Relaxed surfaces of GeSiO4 (I-4)

Miller indices refer to the conventional cell with roughly a = 5.0 Å, c = 7.5 Å. A slab's termination, or an adsorbate's site, needn't be the most stable one. Unless it was free, the lattice is the bulk crystal's, which may come from another functional.

A (100) slab with H added as an adsorbate (3 Ge, 1 H, 12 O and 3 Si atoms, net moment 1 μB), relaxed in RPBE with the first 10 atoms held:
19
Lattice="5.0998 0 0 0 7.5637 0 0 0 21.4388" pbc="T T F"
O 3.616 5.218 6.298
O 0.979 4.569 6.671
Si 4.857 5.341 7.427
Ge 2.527 4.302 7.482
O 0.626 6.582 8.139
O 1.923 2.8 8.25
O 3.877 4.722 8.658
O 3.769 0.982 8.843
Ge 0 0 9.469
Si 2.55 1.891 9.469
O 1.332 0.977 10.073
O 3.171 2.746 10.733
O 4.494 6.674 10.873
O 1.302 4.881 11.359
Si 0.042 5.705 12.039
Ge 2.548 3.77 12.073
O 3.961 4.731 12.645
O 0.658 6.568 13.314
H 5.095 6.877 13.948

A (332) slab (10 Ge, 40 O and 10 Si atoms), relaxed in r2SCAN with the first 22 atoms held:
60
Lattice="7.0222 0 0 0 11.6976 0 0 0 24.9731" pbc="T T F"
Si 5.267 2.301 10.939
Ge 3.511 8.15 10.939
O 6.559 1.329 11.04
O 2.144 7.092 11.092
O 1.367 10.918 11.325
O 0.463 5.11 11.416
Ge 0 0 12.055
Si 1.756 5.849 12.055
O 3.048 4.877 12.156
O 5.655 10.64 12.208
O 4.878 2.769 12.441
O 3.974 8.658 12.532
Ge 3.511 3.548 13.172
Si 5.267 9.397 13.172
O 2.144 2.491 13.324
O 6.559 8.425 13.273
O 0.463 0.508 13.648
O 1.367 6.317 13.557
Si 1.756 1.247 14.288
Ge 0 7.096 14.288
O 3.048 0.275 14.389
O 5.655 6.039 14.441
O 0.518 2.219 7.019
O 3.21 2.244 7.842
O 5.52 8.369 7.846
Si 1.64 2.707 7.91
O 5.035 11.365 8.346
Ge 3.773 0.835 8.756
Ge 5.847 9.867 8.761
O 0.535 10.083 8.811
O 2.249 0.084 8.939
O 1.404 3.868 9.032
O 6.629 6.166 8.993
Si 5.612 7.414 9.207
Ge 0.012 4.652 9.801
Si 1.743 10.51 9.788
O 4.287 6.881 9.937
O 2.977 9.462 9.9
O 5.694 3.543 9.962
O 5.78 8.786 10.22
O 4.032 1.491 10.336
O 4.928 9.91 14.661
O 4.009 3.997 14.765
Si 5.209 4.846 15.455
O 2.97 6.79 15.481
Ge 3.73 10.797 15.533
O 6.592 4.024 15.592
O 1.463 1.838 15.759
O 0.592 7.868 15.752
O 2.726 9.51 16.215
Si 2.135 7.982 16.287
Ge 0.615 3.094 16.592
O 4.605 0.175 16.661
O 4.554 5.178 16.93
Ge 2.857 5.677 16.896
Si 6.147 0.461 17.1
O 1.791 4.267 17.217
O 0.175 11.072 17.228
O 6.441 2.042 17.432
O 2.266 7.145 17.751

A (105) slab (16 Ge, 64 O and 16 Si atoms), relaxed in r2SCAN with the first 36 atoms held:
96
Lattice="9.9308 0 0 -2.4827 12.9588 0 0 0 25.3014" pbc="T T F"
Si 2.483 2.669 10.707
Si 7.448 2.669 10.707
O 1.189 11.226 11.09
O 6.154 11.226 11.09
O 1.843 4.065 11.226
O 6.809 4.065 11.226
O -1.189 10.001 11.457
O 3.777 10.001 11.457
Ge 2.483 5.581 11.776
Ge 7.448 5.581 11.776
O 3.122 1.788 11.908
O 8.088 1.788 11.908
Si 0 10.871 12.133
Si 4.965 10.871 12.133
O 1.189 6.47 12.515
O 6.154 6.47 12.515
O -0.639 12.267 12.651
O 4.326 12.267 12.651
O 3.777 5.245 12.882
O 8.742 5.245 12.882
Ge 2.483 0.824 13.201
Ge 7.448 0.824 13.201
O 0.639 9.99 13.333
O 5.605 9.99 13.333
Si 0 6.115 13.558
Si 4.965 6.115 13.558
O 1.189 1.713 13.94
O 6.154 1.713 13.94
O -0.639 7.511 14.076
O 4.326 7.511 14.076
O 3.777 0.488 14.307
O 8.742 0.488 14.307
Ge 0 9.027 14.627
Ge 4.965 9.027 14.627
O 0.639 5.234 14.758
O 5.605 5.234 14.758
O 0.874 6.377 6.267
O 0.783 11.788 7.509
Ge 0.196 5.922 7.691
O 5.607 11.869 7.789
O -0.213 1.122 7.927
O 4.714 1.117 7.918
O 0.448 4.088 7.946
O 3.464 6.637 8.046
O 5.373 4.121 8.058
O 8.48 6.62 8.065
Si 1.964 12.481 8.151
Si 6.883 12.546 8.255
Ge 4.834 5.714 8.514
Ge 0.109 2.635 8.786
Ge 5.043 2.536 8.868
O 6.053 6.732 9.068
O 1.02 6.577 9.182
Si 7.62 7.282 9.237
O -1.981 11.77 9.212
O 2.956 11.762 9.212
Si 2.453 7.256 9.263
O 2.377 8.878 9.414
O 7.409 8.907 9.352
O 8.611 3.033 9.687
O 3.692 3.142 9.744
O 1.322 1.942 9.879
O 6.242 1.908 9.946
Ge 2.544 10.409 10.273
Ge 7.513 10.412 10.259
O 3.255 6.558 10.542
O 8.139 6.687 10.652
Si 0.052 1.277 15.094
Si 5.059 1.253 15.077
O 3.348 9.54 15.068
O -1.507 9.615 15.269
O 5.302 11.188 15.649
O -0.103 2.713 15.92
O 4.858 2.681 15.917
O 6.03 8.528 15.87
O 1.015 9.014 16.044
O 5.569 0.091 16.105
O 0.296 0.059 16.214
Ge 5.561 4.304 16.201
Ge 0.288 4.421 16.256
Si 7.512 8.899 16.44
Si 2.572 9.131 16.409
O 7.127 4.637 16.792
Ge 4.01 11.723 16.777
Ge 6.633 11.73 16.776
O 1.946 4.846 16.912
O 8.046 7.468 16.947
Si 3.035 5.969 16.995
O 2.909 7.554 16.969
O 4.453 5.335 17.177
O 7.335 10.251 17.412
O 3.001 10.377 17.4
O -0.55 5.291 17.455
Si 7.841 5.934 17.714
O 5.307 12.326 17.85
O 7.259 6.062 19.116

A (213) slab (7 Ge, 28 O and 7 Si atoms), relaxed in r2SCAN with the first 20 atoms held:
42
Lattice="5.1149 0 0 2.4102 10.8383 0 0 0 26.0572" pbc="T T F"
Ge 2.705 2.811 10.473
O 1.687 4.216 10.48
O 2.322 8.542 10.836
Si 5.262 4.517 10.887
O 4.343 10.164 11.913
O 2.466 1.971 11.973
O 4.392 0.202 12.135
Ge 2.705 9.635 12.128
Si 2.852 0.503 12.541
O 5.027 4.528 12.49
O 1.933 6.15 13.567
O 2.466 8.796 13.627
Ge 5.409 5.622 13.782
O 4.392 7.027 13.789
O 2.617 0.514 14.145
Si 2.852 7.328 14.195
O 4.638 2.136 15.221
O 5.171 4.782 15.281
Ge 2.999 1.608 15.436
O 1.981 3.013 15.443
O 2.209 0.851 6.897
O 2.821 3.596 7.304
Si 3.125 2.117 7.541
O 4.688 1.69 7.67
Ge 0.941 0.761 8.091
O 1.798 7.586 8.499
Ge 5.322 6.855 8.764
O 2.666 10.2 8.82
O 4.309 8.278 8.925
O 2.288 1.67 9.135
Si 2.768 8.624 9.278
O 4.346 3.319 10.248
O 4.957 5.991 10.263
O 4.342 9.378 15.664
O 2.615 7.291 15.815
Si 5.556 3.319 15.912
Ge 3.081 8.707 16.732
O 2.764 0.705 16.913
Si 5.194 9.92 16.977
O 6.724 9.488 17.128
O 5.323 3.322 17.491
O 4.2 9.133 18.06

A (102) slab (14 Ge, 56 O and 14 Si atoms), relaxed in r2SCAN with the first 34 atoms held:
84
Lattice="9.9308 0 0 0 12.408 0 0 0 24.319" pbc="T T F"
O 0.639 8.892 10.204
O 5.605 8.892 10.204
Si 2.483 1.115 10.261
Si 7.448 1.115 10.261
O 1.843 2.604 10.267
O 6.809 2.604 10.267
Ge 2.483 4.217 10.261
Ge 7.448 4.217 10.261
O 1.189 5.306 10.649
O 6.154 5.306 10.649
O 3.777 4.282 11.415
O 8.742 4.282 11.415
O 3.122 0.701 11.692
O 8.088 0.701 11.692
Si 0 5.332 11.75
Si 4.965 5.332 11.75
Ge 0 8.434 11.75
Ge 4.965 8.434 11.75
O 4.326 6.821 11.755
O 9.291 6.821 11.755
O 3.671 9.523 12.137
O 8.637 9.523 12.137
O 1.294 8.499 12.904
O 6.26 8.499 12.904
Ge 2.483 0.243 13.238
Ge 7.448 0.243 13.238
O 0.639 4.918 13.18
O 5.605 4.918 13.18
Si 2.483 9.549 13.238
Si 7.448 9.549 13.238
O 1.843 11.038 13.244
O 6.809 11.038 13.244
O 1.189 1.332 13.626
O 6.154 1.332 13.626
Ge 1.506 7.711 6.154
O 2.82 6.588 6.703
O 7.543 6.775 6.737
Ge 7.548 8.638 7.068
O 5.625 0.113 7.184
O 0.737 0.799 7.216
O 5.864 8.76 7.588
O 5.23 5.825 7.742
Si 6.791 5.83 7.732
O 1.111 8.604 7.654
Si 3.66 6.35 8.055
O 8.537 8.5 8.55
O 9.682 10.801 8.472
Ge 0.107 0.109 8.647
O 7.687 4.842 8.594
Si 0.07 9.246 8.722
Ge 4.947 12.255 8.73
O 3.079 5.07 8.848
O 3.787 7.807 8.773
Si 4.83 9.085 8.804
O 4.246 10.589 8.763
O 8.608 1.012 9.148
O 3.655 0.968 9.157
O 1.231 0.127 10
O 6.207 0.087 9.963
O 3.77 0.354 14.389
O 8.726 0.409 14.394
O 7.081 6.602 14.533
O 3.117 9.08 14.625
Si 0.099 1.256 14.843
Si 5.037 1.261 14.826
Ge 5.452 4.292 14.786
Ge 0.353 4.398 14.812
O 7.843 9.192 14.793
O 4.542 2.839 14.92
O 9.611 2.846 15.013
O 1.934 4.708 15.574
O 4.466 5.52 15.617
Ge 6.826 8.017 15.611
O 6.916 4.326 15.739
O 9.31 5.501 15.701
Si 7.723 5.753 15.782
Si 2.967 5.834 15.912
O 0.766 0.647 16.157
O 5.709 0.699 16.158
O 5.303 8.578 16.155
Ge 3.578 8.859 16.282
O 2.688 7.236 16.519
O 7.471 6.936 16.902
O 3.1 9.912 17.5

A (116) slab (9 Ge, 36 O and 9 Si atoms), relaxed in r2SCAN with the first 21 atoms held:
54
Lattice="7.0222 0 0 0 11.1706 0 0 0 24.3845" pbc="T T F"
O 0.463 3.581 10.199
O 5.655 8.341 10.42
O 3.048 2.848 10.457
Si 1.756 3.513 11.174
Ge 0 9.098 11.174
O 4.878 5.904 11.281
O 3.974 0.27 11.368
O 2.144 5.031 11.589
O 6.559 10.708 11.626
Si 5.267 0.202 12.343
Ge 3.511 5.788 12.343
O 1.367 2.593 12.45
O 0.463 8.13 12.537
O 5.655 1.72 12.758
O 3.048 7.397 12.795
Ge 0 2.477 13.512
Si 1.756 8.062 13.512
O 4.878 10.453 13.619
O 3.974 4.819 13.706
O 2.144 9.58 13.927
O 6.559 4.087 13.964
Ge 2.922 7.454 7.592
O 2.018 9.08 7.768
O 6.64 3.622 7.875
O 1.6 5.912 7.892
O 0.532 0.094 8.399
Ge 0.189 5.197 8.401
O 3.086 0.112 8.907
O 5.892 6.15 8.905
Si 1.817 10.235 8.852
O 0.863 1.388 9.011
Si 6.716 2.533 9.103
O 3.536 7.263 9.35
O 5.294 1.901 9.406
Ge 3.751 1.292 9.999
Si 4.954 6.942 9.992
O 1.425 9.481 10.248
O 3.165 1.118 14.372
Si 5.239 4.74 14.714
O 1.481 7.022 14.717
Ge 3.482 10.453 14.77
O 0.516 1.536 14.875
O 5.857 6.09 15.326
Si 2 1.209 15.495
O 4.458 9.203 15.797
Ge 0.346 6.68 15.935
O 4.343 4.191 16.045
Ge 2.619 4.166 16.221
O 2.338 10.973 16.21
O 2.153 2.573 16.51
Si 5.836 9.426 16.577
O 1.415 5.332 16.673
O 6.795 8.077 16.796
O 6.306 10.721 17.213

A (123) slab (7 Ge, 28 O and 7 Si atoms), relaxed in r2SCAN with the first 18 atoms held:
42
Lattice="5.1149 0 0 -2.4102 10.8383 0 0 0 26.4231" pbc="T T F"
O 3.238 5.277 11.202
Ge 0.295 1.203 11.265
O 3.771 0.832 11.698
Si 0.442 10.335 11.679
O 0.677 2.767 11.913
O -1.098 10.789 11.902
Ge 2.999 5.217 12.92
O 0.827 9.29 12.856
Si 0.442 3.511 13.333
O 1.361 4.845 13.353
O 4.017 3.964 13.557
O 3.381 6.78 13.567
O 0.827 2.466 14.51
Ge 0.589 9.23 14.574
Si 3.146 7.524 14.987
O -1.05 8.859 15.007
O 1.607 7.978 15.211
O 0.971 10.794 15.221
O 1.511 2.974 7.442
O 4.1 3.094 8.41
Ge 2.622 3.964 8.454
O 3.052 5.655 8.569
Si 0.509 2.761 8.762
O 0.517 1.324 9.524
Ge 0.29 8.068 9.538
O 1.356 3.831 9.69
Si 2.845 6.36 10.05
O -1.348 7.693 10.084
O 0.693 9.621 10.242
O 1.312 6.831 10.287
Ge 0.571 2.331 16.239
O 3.593 6.495 16.191
Si 3.156 0.623 16.717
O 4.034 2.015 16.653
O 1.603 1.103 16.852
O 0.887 3.949 16.863
Ge 3.077 5.844 17.669
O 1.15 10.369 17.794
O 1.49 6.019 18.205
Si 0.685 4.52 18.397
O -0.887 5.053 18.593
O 1.217 3.623 19.537

A (101) slab (8 Ge, 32 O and 8 Si atoms), relaxed in r2SCAN with the first 22 atoms held:
48
Lattice="5.1149 0 0 -0.2945 8.6825 0 0 0 30.4196" pbc="T T F"
Ge 0.295 2.676 12.691
O 1.933 3.247 12.693
Ge 2.705 7.017 12.691
O 4.343 7.588 12.693
O 4.392 3.973 13.233
O 1.687 8.314 13.233
Si 2.852 4.096 13.723
Si 0.147 8.437 13.723
O 0.056 1.328 13.757
O 2.466 5.67 13.757
O 2.617 3.495 15.21
O -0.088 7.836 15.21
O 2.228 0.243 16.823
Ge 2.999 4.014 16.821
O 4.638 4.585 16.823
Ge 0.295 8.355 16.821
O 4.686 0.969 17.363
O 1.981 5.311 17.363
Si 3.146 1.093 17.853
O 2.761 2.666 17.887
Si 0.442 5.434 17.853
O 0.056 7.008 17.887
O 2.254 0.233 7.222
Ge 2.643 1.237 8.467
O 4.251 1.984 8.542
O 1.809 6.334 8.625
O 1.667 2.612 9.091
Ge 0.269 5.849 9.132
O 4.253 7.1 9.224
Si 0.137 2.683 9.545
O 4.839 4.332 9.571
Si 2.682 7.289 9.678
O 2.66 0.131 9.956
O 5.003 2.204 11.079
O 2.364 6.461 11.07
O 2.928 0.46 19.352
O 0.193 4.896 19.351
O 4.539 2.384 20.113
Ge 3.281 1.317 20.927
Ge 0.455 5.323 20.982
O 2.154 5.781 21.122
O 1.902 2.311 21.341
O 4.599 6.755 21.374
Si 3.046 7.049 21.375
Si 0.315 2.489 21.48
O 2.413 8.393 21.772
O 0.151 4.049 22.074
O 4.522 1.437 22.322

A (314) slab (9 Ge, 36 O and 9 Si atoms), relaxed in r2SCAN with the first 21 atoms held:
54
Lattice="5.1149 0 0 -0.2945 14.9438 0 0 0 25.8477" pbc="T T F"
O 1.687 3.823 10.867
O 4.876 5.599 10.902
Si 0.147 4.077 11.304
O 2.322 8.083 11.699
O 1.639 13.748 11.749
Ge 0 13.199 11.904
O 2.466 1.427 12.102
O 4.097 14.595 12.067
Si 2.557 14.849 12.504
O 5.027 3.911 12.899
O 4.343 9.576 12.949
Ge 2.705 9.027 13.104
O 1.687 10.422 13.266
O -0.238 12.198 13.301
Si 0.147 10.677 13.704
O 1.933 5.404 14.149
O 2.322 14.682 14.099
Ge 0.295 4.855 14.304
O 4.392 6.25 14.466
O 2.466 8.026 14.501
Si 2.852 6.504 14.903
O 2.261 0.945 6.926
Si 3.176 2.115 7.725
O 2.873 3.612 7.678
O 4.738 1.671 7.809
Ge 2.722 10.876 8.021
O 4.372 11.626 8.009
Ge 0.99 0.684 8.093
O 1.768 12.257 8.661
O 0.046 14.164 8.676
Si 0.206 12.535 8.937
O 2.324 1.479 9.253
O 2.014 7.176 9.417
O 2.59 9.859 9.633
O 4.487 8.136 9.967
Ge 0.538 6.942 10.233
Si 2.882 8.417 10.164
O 4.317 3.016 10.531
O 4.829 12.276 10.468
Ge 2.691 2.428 10.726
O -0.11 10.439 15.299
O 4.593 1.202 15.368
O 1.545 12.571 15.401
Ge 2.945 0.683 15.548
O 1.924 2.074 15.621
O -0.002 3.819 15.639
Si 0.395 2.324 16.153
Ge 0.3 11.759 16.382
O 2.611 6.352 16.476
O 3.923 12.451 16.846
Si 2.405 12.941 16.767
O 2.405 14.558 16.905
O 0.172 2.144 17.723
O 1.412 12.032 17.751
